Relaxed point defects in LiMg6ScO8 (P4/mmm)

Each is one defect in a periodic cell, named by the atoms that it adds and removes. Nearby atoms may have rearranged, and its site needn't be the most stable one. Unless it was free, the lattice is the bulk crystal's, which may come from another functional.

Mg in place of one O atom (Li8Mg49O63Sc8, charge +3, atomic moments summing to 0.3 μB), loosely relaxed in r2SCAN:
128
Lattice="-8.4041 -8.4041 0 8.4041 -8.4041 0 0 -8.4041 8.529" pbc="T T T"
Sc -2.159 -14.674 0.029
O -2.097 -12.619 0.026
Li -0.02 -12.55 0.033
O 2.082 -12.59 0.039
Li 4.221 -12.587 0.012
Sc 6.216 -10.592 0.022
O -4.214 -10.501 0.025
Sc -2.097 -10.502 0.031
O -0.013 -10.512 0.025
Sc 2.07 -10.48 0.026
O 4.174 -10.522 0.029
Li -4.145 -8.424 0.032
O -2.108 -8.417 0.025
Li -0.009 -8.413 0.026
O 2.09 -8.408 0.025
Li 4.157 -8.414 0.011
O -4.186 -6.321 0.038
Sc -2.075 -6.333 0.026
O -0.004 -6.314 0.025
Sc 2.082 -6.32 0.028
O 4.192 -6.317 0.027
O -2.118 -4.229 0.029
Li -0.01 -4.246 0.011
O 2.087 -4.211 0.028
Li 4.188 -4.216 0.026
Sc 2.134 -2.159 0.026
O 0.005 -14.84 0.06
Sc 2.244 -14.565 0.14
O -6.437 -8.398 0.058
O 6.309 -8.433 0.076
O -0.029 -2.096 0.076
Mg 8.266 -8.543 0.153
Mg -4.238 -14.702 2.185
O -2.097 -14.735 2.152
O 2.089 -14.719 2.18
Mg 4.244 -14.712 2.225
Mg -0.015 -14.554 2.19
Mg -6.299 -12.643 2.185
O -4.214 -12.617 2.233
Mg -2.128 -12.594 2.191
O -0.009 -12.577 2.232
Mg 2.095 -12.564 2.226
O 4.183 -12.625 2.233
Mg 6.276 -12.646 2.187
O -6.331 -10.5 2.15
Mg -4.189 -10.531 2.191
O -2.109 -10.513 2.159
Mg -0.016 -10.497 2.184
O 2.081 -10.507 2.159
Mg 4.162 -10.532 2.187
O 6.297 -10.51 2.152
Mg -6.151 -8.419 2.189
O -4.174 -8.413 2.231
Mg -2.093 -8.421 2.184
O -0.011 -8.414 2.243
Mg 2.074 -8.412 2.179
O 4.143 -8.416 2.23
Mg 6.109 -8.42 2.192
O -2.104 -6.323 2.16
Mg -0.007 -6.329 2.179
O 2.086 -6.318 2.159
O -0.012 -4.26 2.231
Mg -0.016 -2.295 2.192
O -0.012 -18.891 4.245
O -2.084 -16.82 4.246
O 2.063 -16.817 4.25
Mg 2.092 -18.918 4.284
Mg 4.207 -16.826 4.303
O -4.217 -14.729 4.293
Mg -2.11 -14.716 4.285
O -0.01 -14.745 4.251
Mg 2.091 -14.716 4.299
O 4.189 -14.725 4.292
Mg 6.27 -14.723 4.271
O -6.325 -12.621 4.294
Mg -4.215 -12.619 4.296
O -2.11 -12.622 4.29
Mg -0.017 -12.601 4.303
O 2.084 -12.618 4.293
Mg 4.19 -12.618 4.297
O 6.295 -12.617 4.287
Mg 8.391 -12.602 4.269
O -4.219 -10.514 4.289
Mg -2.115 -10.519 4.296
O -0.011 -10.505 4.308
Mg 2.085 -10.538 4.27
O 4.191 -10.513 4.287
Mg 6.29 -10.518 4.279
O -2.101 -8.414 4.308
Mg -0.017 -8.421 4.298
O 2.088 -8.423 4.284
Mg 4.205 -8.418 4.268
O -0.019 -6.315 4.283
Mg 2.09 -6.314 4.282
Mg -0.011 -16.819 4.374
O -0.022 -20.984 6.336
O -4.174 -16.829 6.334
Mg 8.272 -14.535 6.25
Mg 2.273 -8.535 6.251
Mg 2.09 -21.004 6.388
O -2.108 -18.916 6.415
Mg -0.015 -18.912 6.411
O 2.08 -18.914 6.418
Mg 4.172 -18.926 6.387
Mg -2.103 -16.823 6.411
O -0.011 -16.819 6.361
Mg 2.092 -16.816 6.411
O 4.182 -16.82 6.355
Mg 6.248 -16.826 6.388
Mg -4.196 -14.718 6.386
O -2.106 -14.728 6.418
Mg -0.009 -14.716 6.412
O 2.085 -14.723 6.42
Mg 4.176 -14.714 6.392
O 6.28 -14.708 6.425
O -4.227 -12.631 6.362
Mg -2.117 -12.636 6.387
O -0.012 -12.626 6.355
Mg 2.094 -12.631 6.393
O 4.19 -12.618 6.354
Mg 6.259 -12.585 6.392
Mg -0.019 -10.56 6.389
O -2.119 -10.523 6.439
O 2.1 -10.528 6.424
Mg 4.222 -10.549 6.392
O -0.024 -8.429 6.432
O -6.355 -14.759 6.472
Li -7.431 -15.832 7.435

Mg in place of one Li atom (Li7Mg49O64Sc8, charge +1), loosely relaxed in r2SCAN:
128
Lattice="-8.4041 -8.4041 0 8.4041 -8.4041 0 0 -8.4041 8.529" pbc="T T T"
Sc 2.091 -10.5 0
Li 4.186 -8.403 -0.001
Sc -2.095 -6.308 0.001
Sc 6.259 -6.262 0.003
Sc 2.142 -2.144 0.001
O -0.002 -16.808 2.126
O -2.101 -14.706 2.125
O 2.102 -14.704 2.117
O -6.303 -10.501 2.125
O -2.1 -10.502 2.132
O 2.099 -10.501 2.135
O 6.302 -10.504 2.122
O -2.099 -6.304 2.136
O 2.1 -6.301 2.131
Mg 2.132 -16.805 2.163
Mg -4.206 -14.703 2.157
Mg 0.001 -14.674 2.165
Mg 4.209 -14.703 2.157
Mg -6.301 -12.608 2.157
O -4.203 -12.606 2.204
Mg -2.105 -12.599 2.158
O -0.001 -12.6 2.203
Mg 2.103 -12.598 2.157
O 4.201 -12.605 2.204
Mg 6.299 -12.612 2.158
Mg -4.195 -10.508 2.158
Mg 0 -10.5 2.156
Mg 4.195 -10.508 2.158
O -4.2 -8.404 2.204
Mg -2.099 -8.403 2.156
O -0.001 -8.404 2.215
Mg 2.095 -8.401 2.155
O 4.196 -8.404 2.204
Mg 6.271 -8.402 2.162
Mg -0.001 -6.307 2.153
O 0 -4.207 2.203
Mg 0 -2.134 2.162
Mg -0.001 -16.805 4.249
O -0.002 -18.901 4.251
O -2.097 -16.808 4.25
O 2.095 -16.81 4.251
Mg -6.302 -14.707 4.266
O -4.204 -14.707 4.26
Mg -2.103 -14.705 4.261
O -0.002 -14.711 4.252
Mg 2.1 -14.707 4.253
O 4.201 -14.707 4.262
Mg 6.302 -14.705 4.269
O -6.306 -12.608 4.261
Mg -4.202 -12.604 4.263
O -2.1 -12.605 4.262
Mg 0 -12.606 4.263
O 2.099 -12.606 4.261
Mg 4.203 -12.603 4.263
O 6.305 -12.605 4.262
Mg 8.403 -12.604 4.264
Mg -6.304 -10.508 4.26
O -4.204 -10.5 4.262
Mg -2.104 -10.506 4.265
O -0.002 -10.498 4.274
Mg 2.1 -10.507 4.269
O 4.2 -10.5 4.262
Mg 6.3 -10.506 4.258
Mg -4.203 -8.402 4.263
O -2.097 -8.404 4.274
Mg -0.001 -8.402 4.276
O 2.094 -8.404 4.273
Mg 4.201 -8.402 4.264
O 0.001 -6.307 4.27
O -0.002 -21.005 6.323
O -4.2 -16.808 6.324
O -0.001 -16.807 6.31
O 4.197 -16.808 6.322
O -4.204 -12.606 6.321
O -0.001 -12.609 6.322
O 4.201 -12.607 6.321
O -2.1 -18.903 6.391
Mg -0.002 -18.904 6.37
O 2.099 -18.91 6.394
Mg -2.098 -16.805 6.368
Mg 2.096 -16.81 6.369
Mg 6.271 -16.802 6.362
O -6.306 -14.708 6.398
Mg -4.2 -14.703 6.365
O -2.104 -14.705 6.395
Mg -0.004 -14.71 6.368
O 2.096 -14.711 6.387
Mg 4.192 -14.704 6.366
O 6.299 -14.702 6.406
Mg -6.301 -12.603 6.366
Mg -2.106 -12.608 6.367
Mg 2.103 -12.613 6.366
Mg 6.298 -12.595 6.366
Mg -4.209 -10.509 6.366
O -2.102 -10.499 6.4
Mg -0.001 -10.537 6.362
O 2.1 -10.505 6.405
Mg 4.207 -10.51 6.367
O -0.001 -8.405 6.397
Mg 2.131 -8.404 6.363
Mg -0.003 -6.271 6.36
O -0.002 -23.158 8.527
O -2.097 -21.009 8.526
Li -0.001 -20.997 8.526
O 2.096 -21.007 8.526
O -4.203 -18.904 8.527
Sc -2.098 -18.902 8.524
O -0.003 -18.908 8.528
O 4.196 -18.904 8.527
O -6.354 -16.809 8.528
Li -4.192 -16.808 8.527
O -2.102 -16.806 8.527
Li -0.003 -16.808 8.527
O 2.097 -16.808 8.527
O 6.347 -16.81 8.526
Sc -6.261 -14.664 8.521
O -4.199 -14.711 8.525
O -0.001 -14.708 8.526
Sc 2.093 -14.713 8.522
O 4.198 -14.711 8.526
Li -4.202 -12.606 8.526
O -2.097 -12.608 8.527
Li -0.001 -12.623 8.527
O 2.096 -12.609 8.527
Li 4.202 -12.606 8.526
Sc -2.145 -10.549 8.525
O -0.002 -10.456 8.527
Mg -0.003 -8.403 8.526

Sc in place of one O atom (Li8Mg48O63Sc9, charge +1, atomic moments summing to 1.5 μB), loosely relaxed in r2SCAN:
128
Lattice="-8.4041 -8.4041 0 8.4041 -8.4041 0 0 -8.4041 8.529" pbc="T T T"
O -6.326 -8.431 0.045
O 0.023 -2.062 0.02
Li -7.429 -9.402 1.13
Mg -4.213 -14.682 2.129
Mg 4.219 -14.654 2.129
Mg -6.307 -12.602 2.145
Mg -2.111 -12.584 2.144
Mg 2.092 -12.583 2.143
Mg 6.257 -12.618 2.137
O -6.339 -10.463 2.088
Mg -4.193 -10.49 2.147
O -2.105 -10.483 2.116
Mg -0.004 -10.484 2.143
O 2.093 -10.486 2.116
Mg 4.183 -10.49 2.139
O 6.276 -10.501 2.127
Mg -2.093 -8.385 2.137
Mg 2.092 -8.389 2.139
O -2.106 -6.287 2.118
Mg -0.008 -6.3 2.131
O 2.089 -6.288 2.117
O -0.022 -16.837 2.171
O -2.145 -14.675 2.16
O 2.131 -14.67 2.159
Mg -0.022 -14.631 2.185
O -4.222 -12.571 2.182
O -0.008 -12.562 2.21
O 4.192 -12.582 2.188
O -4.16 -8.383 2.208
O -0.005 -8.39 2.188
O 4.179 -8.391 2.194
Mg 6.234 -8.366 2.165
O -0.019 -4.227 2.204
Mg 2.293 -16.662 2.278
Mg 8.266 -10.68 2.296
O -2.107 -16.795 4.247
Mg -6.299 -14.687 4.242
O -4.212 -14.687 4.25
O 4.19 -14.688 4.246
Mg 6.284 -14.683 4.245
O -6.315 -12.578 4.238
Mg -4.209 -12.588 4.249
Mg 4.192 -12.589 4.247
O 6.293 -12.58 4.241
O -4.213 -10.481 4.245
Mg -2.107 -10.491 4.247
Mg 2.095 -10.487 4.235
O 4.192 -10.484 4.247
Mg -0.007 -8.389 4.23
Mg 4.191 -8.376 4.245
O -0.007 -6.292 4.241
O -0.017 -18.9 4.267
Mg 2.098 -18.893 4.256
Mg -0.013 -16.789 4.258
O 2.099 -16.787 4.258
Mg 4.223 -16.786 4.272
Mg -2.12 -14.681 4.251
O -0.006 -14.694 4.254
Mg 2.098 -14.665 4.269
O -2.11 -12.579 4.258
Mg -0.014 -12.582 4.253
O 2.091 -12.582 4.253
Mg 8.393 -12.616 4.268
O -0.005 -10.484 4.256
Mg 6.268 -10.486 4.272
O -2.102 -8.39 4.253
O 2.09 -8.39 4.25
O -0.008 -20.967 6.293
Mg -6.261 -16.772 6.321
O -4.206 -16.797 6.312
O -0.005 -16.792 6.303
O 4.18 -16.795 6.305
Mg 6.221 -16.772 6.315
O -6.279 -14.682 6.347
O 6.251 -14.671 6.326
Mg 8.389 -14.612 6.289
O -4.207 -12.58 6.31
O -0.003 -12.587 6.315
Mg 2.094 -12.625 6.32
O 4.183 -12.573 6.308
Mg -0.01 -10.526 6.333
Mg 4.232 -10.486 6.319
O -0.008 -8.422 6.29
O -2.105 -18.886 6.379
Mg -0.004 -18.887 6.362
O 2.095 -18.89 6.379
Mg -2.102 -16.785 6.361
Mg 2.092 -16.793 6.361
Mg -4.206 -14.679 6.364
O -2.105 -14.689 6.379
Mg -0.011 -14.696 6.365
O 2.088 -14.693 6.376
Mg 4.189 -14.679 6.367
Mg -6.303 -12.583 6.353
Mg -2.115 -12.593 6.359
Mg 6.287 -12.584 6.354
Mg -4.216 -10.494 6.36
O -2.104 -10.483 6.391
O 2.107 -10.494 6.363
Sc -0.109 -24.917 8.378
Sc 2.247 -10.636 8.399
Sc -2.113 -23.027 8.505
Sc 2.093 -23.034 8.511
O -2.09 -20.957 8.509
O 2.073 -20.976 8.512
Li -0.007 -20.932 8.514
O -4.177 -18.898 8.503
Sc -2.077 -18.881 8.515
O 0.001 -18.885 8.512
Sc 2.097 -18.887 8.513
O 4.192 -18.903 8.514
Sc 6.27 -18.911 8.514
Li -4.177 -16.767 8.503
O -2.101 -16.791 8.511
Li -0.004 -16.79 8.511
O 2.087 -16.799 8.511
Li 4.176 -16.776 8.514
O 6.204 -16.802 8.513
O -4.178 -14.708 8.515
Sc -2.104 -14.697 8.508
O -0.008 -14.693 8.511
Sc 2.093 -14.721 8.514
O 4.149 -14.691 8.51
Li -4.208 -12.591 8.503
O -2.102 -12.59 8.518
Li -0.017 -12.622 8.503
O 2.098 -12.617 8.504
Li 4.236 -12.637 8.518

Sc in place of one O atom (Li8Mg48O63Sc9, charge +3), loosely relaxed in r2SCAN:
128
Lattice="-8.4041 -8.4041 0 8.4041 -8.4041 0 0 -8.4041 8.529" pbc="T T T"
O 0.018 -14.7 0.038
O -1.996 -12.619 0.023
O -0.016 -10.639 0.018
O -4.224 -10.535 0.047
Sc 2.152 -10.488 0.037
O 4.203 -10.531 0.037
O -6.301 -8.436 0.043
Li -4.222 -8.407 0.023
O -2.094 -8.407 0.046
O 2.091 -8.434 0.035
Li 4.199 -8.441 0.037
O 6.313 -8.42 0.041
Sc -6.207 -6.389 0.002
Sc 6.232 -6.368 0.003
O -4.185 -6.337 0.039
Sc -2.084 -6.298 0.043
O 0.004 -6.33 0.041
Sc 2.09 -6.319 0.048
O 4.203 -6.317 0.035
Li -4.18 -4.221 0.031
O -2.097 -4.222 0.039
O 2.1 -4.23 0.04
Li 4.156 -4.229 0.048
Sc -2.094 -2.134 0.034
O -0.003 -2.119 0.042
Sc 2.073 -2.143 0.034
O 2.087 -12.648 0.06
Sc -2.246 -10.383 0.145
Li 0.01 -8.395 0.074
Li 0.001 -4.226 0.053
Mg 0.123 -12.719 0.209
Sc 0.003 -14.813 2.195
Mg -4.229 -14.74 2.203
O -2.106 -14.737 2.156
O 2.119 -14.747 2.164
Mg -6.31 -12.639 2.195
O -4.202 -12.636 2.237
Mg -2.163 -12.618 2.215
O 0.013 -12.648 2.206
Mg 2.191 -12.619 2.22
O 4.216 -12.638 2.235
Mg 6.311 -12.631 2.188
O -6.305 -10.534 2.169
Mg -4.231 -10.54 2.233
O -2.104 -10.527 2.185
Mg 0.007 -10.476 2.215
O 2.097 -10.537 2.157
Mg 4.211 -10.53 2.195
O 6.308 -10.53 2.168
Mg -6.241 -8.468 2.196
Mg 6.247 -8.466 2.194
O -4.184 -8.438 2.242
Mg -2.093 -8.398 2.234
O -0.001 -8.43 2.234
Mg 2.105 -8.425 2.201
O 4.197 -8.432 2.242
Mg -4.169 -6.337 2.197
O -2.094 -6.327 2.169
Mg 0.006 -6.323 2.195
O 2.1 -6.331 2.169
O 0.002 -4.23 2.248
Mg 0 -2.158 2.187
O 0.002 -16.842 2.255
O 0.012 -18.934 4.291
Mg 0.005 -16.856 4.314
O -2.096 -16.845 4.304
O 2.11 -16.84 4.298
Mg -6.302 -14.739 4.301
O -4.206 -14.738 4.302
Mg -2.159 -14.736 4.342
Mg 2.162 -14.739 4.333
O 4.215 -14.736 4.299
Mg -8.395 -12.642 4.299
O -6.306 -12.634 4.311
Mg -4.206 -12.637 4.308
O -2.094 -12.635 4.288
Mg 0.003 -12.593 4.326
O 2.098 -12.635 4.285
Mg 4.182 -12.632 4.273
O 6.301 -12.643 4.287
Mg -6.272 -10.543 4.282
O -4.195 -10.538 4.303
Mg -2.1 -10.529 4.315
O 0.002 -10.533 4.29
Mg 2.104 -10.526 4.305
O 4.208 -10.541 4.305
Mg 6.301 -10.539 4.293
Mg -4.186 -8.44 4.306
O -2.092 -8.433 4.305
Mg 0.008 -8.431 4.306
O 2.101 -8.435 4.303
Mg 4.194 -8.441 4.306
Mg -2.092 -6.354 4.276
O 0.001 -6.327 4.309
Mg 0.128 -18.76 6.273
Mg 6.111 -12.751 6.253
O 4.162 -12.647 6.346
O 0.019 -21.05 6.414
O 2.121 -18.924 6.432
O -4.19 -16.848 6.37
Mg -2.103 -16.827 6.408
O 0.013 -16.799 6.353
Mg 2.141 -16.808 6.412
O 4.209 -16.835 6.364
Mg 4.17 -14.767 6.401
O -6.292 -14.74 6.441
Mg -4.185 -14.739 6.398
O -2.097 -14.735 6.443
O 2.103 -14.735 6.442
O 6.291 -14.746 6.427
Mg -6.258 -12.634 6.393
O -4.196 -12.637 6.366
Mg -2.098 -12.631 6.413
O 0.001 -12.639 6.358
Mg 2.088 -12.635 6.412
Mg -4.186 -10.534 6.405
O -2.095 -10.534 6.437
Mg -0.001 -10.535 6.41
O 2.099 -10.537 6.437
Mg 4.188 -10.535 6.4
Mg -2.101 -8.447 6.398
O 0.003 -8.43 6.372
Mg 2.108 -8.449 6.395
Mg 0.009 -6.363 6.378
O -2.061 -18.978 6.471
Mg 0.004 -14.722 6.458
Li -0.983 -20.069 7.418
Li 0.002 -8.472 8.468

Sc in place of one O atom (Li8Mg48O63Sc9, charge +5), relaxed in r2SCAN:
128
Lattice="-8.4041 -8.4041 0 8.4041 -8.4041 0 0 -8.4041 8.529" pbc="T T T"
O -1.992 -12.627 0.041
O -0.018 -10.631 0.015
O -4.227 -10.534 0.046
Sc 2.161 -10.483 0.039
O 4.206 -10.529 0.036
Li 4.197 -8.45 0.038
Li -4.221 -8.418 0.02
O -2.085 -8.401 0.039
O 2.082 -8.43 0.029
O 6.323 -8.413 0.049
O -4.177 -6.338 0.04
O 4.196 -6.318 0.037
Li -4.173 -4.209 0.03
O -2.087 -4.225 0.031
O 2.091 -4.233 0.033
Sc -2.097 -2.138 0.032
O -0.003 -2.125 0.036
Sc 2.076 -2.147 0.032
O 0.018 -14.708 0.051
O 2.089 -12.653 0.068
Sc -2.25 -10.374 0.147
O -6.31 -8.429 0.051
Sc -2.093 -6.296 0.061
O 0.005 -6.33 0.079
Sc 2.101 -6.318 0.068
Li 0.002 -4.223 0.141
Li 4.149 -4.217 0.051
Mg 0.13 -12.695 0.188
Li 0.01 -8.392 0.163
Sc 0.007 -14.827 2.022
O 2.088 -14.752 2.199
O -2.075 -14.743 2.195
O 0.016 -12.71 2.237
Mg -6.312 -12.638 2.201
O -4.201 -12.641 2.243
Mg -2.168 -12.623 2.202
Mg 2.196 -12.623 2.209
O 4.213 -12.643 2.238
Mg 6.312 -12.63 2.192
O -6.312 -10.528 2.176
Mg -4.232 -10.541 2.229
O -2.097 -10.533 2.19
O 2.089 -10.544 2.163
Mg 4.211 -10.53 2.191
O 6.314 -10.523 2.173
Mg 0.007 -10.442 2.2
Mg -6.23 -8.469 2.19
Mg 6.237 -8.466 2.188
O -4.185 -8.434 2.248
Mg -2.092 -8.394 2.239
O 0 -8.421 2.231
Mg 2.104 -8.422 2.207
O 4.197 -8.427 2.248
Mg -4.149 -6.337 2.194
O -2.091 -6.325 2.164
Mg 0.007 -6.319 2.205
O 2.099 -6.329 2.165
Mg 4.156 -6.336 2.201
O 0.002 -4.232 2.245
Mg 0 -2.184 2.175
O 0.004 -16.807 2.31
O 0.011 -18.966 4.304
Mg 0.006 -17.013 4.294
O -2.048 -16.778 4.292
O 2.062 -16.773 4.287
O -4.256 -14.737 4.303
Mg -2.318 -14.739 4.335
Mg 2.325 -14.742 4.329
O 4.265 -14.737 4.299
O -2.04 -12.706 4.272
O 2.05 -12.707 4.271
Mg -8.396 -12.645 4.306
O -6.311 -12.632 4.315
Mg -4.233 -12.629 4.307
Mg 4.204 -12.623 4.268
O 6.305 -12.641 4.285
Mg 0.005 -12.443 4.303
Mg -6.268 -10.561 4.288
Mg 6.293 -10.558 4.295
O -4.195 -10.538 4.303
Mg -2.108 -10.508 4.312
O 0.002 -10.498 4.285
Mg 2.111 -10.503 4.303
O 4.206 -10.54 4.303
Mg -4.158 -8.448 4.306
O -2.086 -8.432 4.306
Mg 0.009 -8.419 4.308
O 2.095 -8.433 4.304
Mg 4.166 -8.447 4.305
Mg -2.077 -6.353 4.274
O 0.001 -6.323 4.314
Mg 2.087 -6.332 4.303
Mg 6.11 -12.754 6.244
Mg 0.126 -18.755 6.308
O 0.013 -16.744 6.275
O 0.002 -12.714 6.277
O 4.156 -12.653 6.335
O 0.016 -21.057 6.44
O 2.118 -18.911 6.429
O -4.187 -16.842 6.363
Mg -2.107 -16.817 6.407
Mg 2.143 -16.801 6.411
O 4.206 -16.831 6.357
Mg 4.18 -14.768 6.408
Mg -4.196 -14.737 6.404
O -2.069 -14.736 6.409
O 2.077 -14.736 6.407
O 6.293 -14.746 6.44
Mg -6.261 -12.63 6.393
O -4.188 -12.642 6.357
Mg -2.094 -12.642 6.409
Mg 2.085 -12.646 6.41
Mg -4.182 -10.535 6.407
O -2.083 -10.546 6.427
Mg 0.001 -10.519 6.418
O 2.09 -10.549 6.429
Mg 4.188 -10.535 6.404
Mg -2.099 -8.448 6.395
O 0.002 -8.425 6.379
Mg 2.104 -8.45 6.392
Mg 0.007 -6.361 6.373
O -2.057 -18.962 6.464
O -6.297 -14.739 6.454
Mg 0.005 -14.725 6.625
Li -1.009 -20.07 7.418
Li 0.001 -8.502 8.401
Sc -6.17 -14.791 8.512
Sc 6.195 -14.769 8.514

Sc in place of one O atom (Li8Mg48O63Sc9, charge -1, atomic moments summing to 1.3 μB), loosely relaxed in r2SCAN:
128
Lattice="-8.4041 -8.4041 0 8.4041 -8.4041 0 0 -8.4041 8.529" pbc="T T T"
Li -4.214 -12.618 0.042
O -2.097 -12.593 0.027
Li -0.016 -12.59 0.012
O 2.093 -12.58 0.035
Li 4.216 -12.591 0.024
O -4.19 -10.502 0.027
Sc -2.114 -10.517 0.027
O -0.01 -10.503 0.027
Sc 2.095 -10.506 0.021
O 4.16 -10.525 0.031
Li -4.188 -8.419 0.016
O -2.1 -8.414 0.027
Li -0.007 -8.41 0.025
O 2.083 -8.409 0.025
Li 4.176 -8.412 0.009
O -4.177 -6.311 0.037
Sc -2.103 -6.309 0.021
O -0.005 -6.322 0.025
Sc 2.104 -6.3 0.024
O 4.174 -6.307 0.034
O -2.121 -4.243 0.031
Li -0.009 -4.228 0.008
O 2.096 -4.23 0.032
Sc -2.079 -14.745 0.061
Sc -6.341 -10.484 0.059
Sc 6.297 -10.511 0.055
Sc 2.163 -14.644 0.171
Sc -0.077 -16.883 0.35
Mg 2.137 -16.826 2.23
Mg -4.221 -14.696 2.172
Mg -0.019 -14.67 2.231
Mg 4.226 -14.704 2.209
O -2.184 -14.638 2.219
O 2.177 -14.629 2.244
Mg -6.293 -12.624 2.172
O -4.21 -12.613 2.243
Mg -2.127 -12.603 2.178
O -0.006 -12.613 2.233
Mg 2.103 -12.581 2.209
O 4.189 -12.619 2.245
Mg 6.275 -12.628 2.172
O -6.236 -10.586 2.216
O 6.214 -10.593 2.211
Mg -4.2 -10.531 2.177
O -2.107 -10.509 2.168
Mg -0.013 -10.511 2.17
O 2.084 -10.51 2.168
Mg 4.18 -10.533 2.172
O -4.209 -8.409 2.232
Mg -2.107 -8.416 2.17
O -0.008 -8.412 2.233
Mg 2.09 -8.411 2.163
O 4.176 -8.413 2.231
Mg 6.221 -8.414 2.204
O -2.107 -6.319 2.167
Mg -0.008 -6.313 2.163
O 2.088 -6.315 2.169
O -0.01 -4.227 2.231
Mg -0.011 -2.183 2.204
Mg -0.011 -20.983 4.259
O -0.008 -18.916 4.289
Mg 2.106 -18.927 4.294
Mg -4.177 -16.819 4.26
O -2.108 -16.816 4.29
Mg -0.009 -16.817 4.264
O 2.099 -16.816 4.306
Mg 4.192 -16.822 4.299
Mg -6.309 -14.713 4.287
O -4.225 -14.72 4.307
Mg -2.12 -14.702 4.294
O -0.008 -14.709 4.307
Mg 2.103 -14.704 4.312
O 4.202 -14.717 4.305
Mg 6.268 -14.715 4.275
O -6.317 -12.627 4.306
Mg -4.211 -12.614 4.298
O -2.111 -12.604 4.305
Mg -0.015 -12.615 4.299
O 2.09 -12.606 4.305
Mg 4.193 -12.615 4.299
O 6.293 -12.625 4.3
O -4.201 -10.514 4.304
Mg -2.115 -10.519 4.299
O -0.008 -10.514 4.285
Mg 2.093 -10.54 4.275
O 4.183 -10.515 4.3
Mg 6.284 -10.523 4.282
O -2.11 -8.411 4.286
Mg -0.014 -8.417 4.278
O 2.102 -8.424 4.266
O -0.02 -6.3 4.266
Mg 8.267 -14.493 6.249
O -0.021 -20.948 6.31
O -4.14 -16.828 6.31
O -0.007 -16.814 6.334
O 4.176 -16.816 6.337
O -0.009 -12.632 6.338
Mg 2.315 -8.541 6.25
O -0.033 -8.438 6.332
Mg 2.095 -21.021 6.417
O -2.108 -18.917 6.414
Mg -0.01 -18.898 6.401
O 2.092 -18.917 6.417
Mg 4.2 -18.921 6.423
Mg -2.09 -16.818 6.402
Mg 2.092 -16.814 6.407
Mg 6.252 -16.822 6.387
O -6.343 -14.747 6.398
Mg -4.214 -14.713 6.418
O -2.109 -14.716 6.417
Mg -0.006 -14.716 6.407
O 2.095 -14.713 6.421
Mg 4.201 -14.714 6.43
O 6.278 -14.701 6.383
O -4.221 -12.624 6.357
Mg -2.113 -12.608 6.422
Mg 2.094 -12.607 6.429
O 4.192 -12.616 6.353
Mg 6.257 -12.597 6.424
Mg -0.014 -10.556 6.387
Mg 4.211 -10.551 6.424
O -2.115 -10.519 6.401
O 2.107 -10.531 6.384
Li -7.45 -15.853 7.337
O 0.032 -23.045 8.341
O -6.238 -16.777 8.34
O 6.158 -16.83 8.464
O -0.021 -10.65 8.466
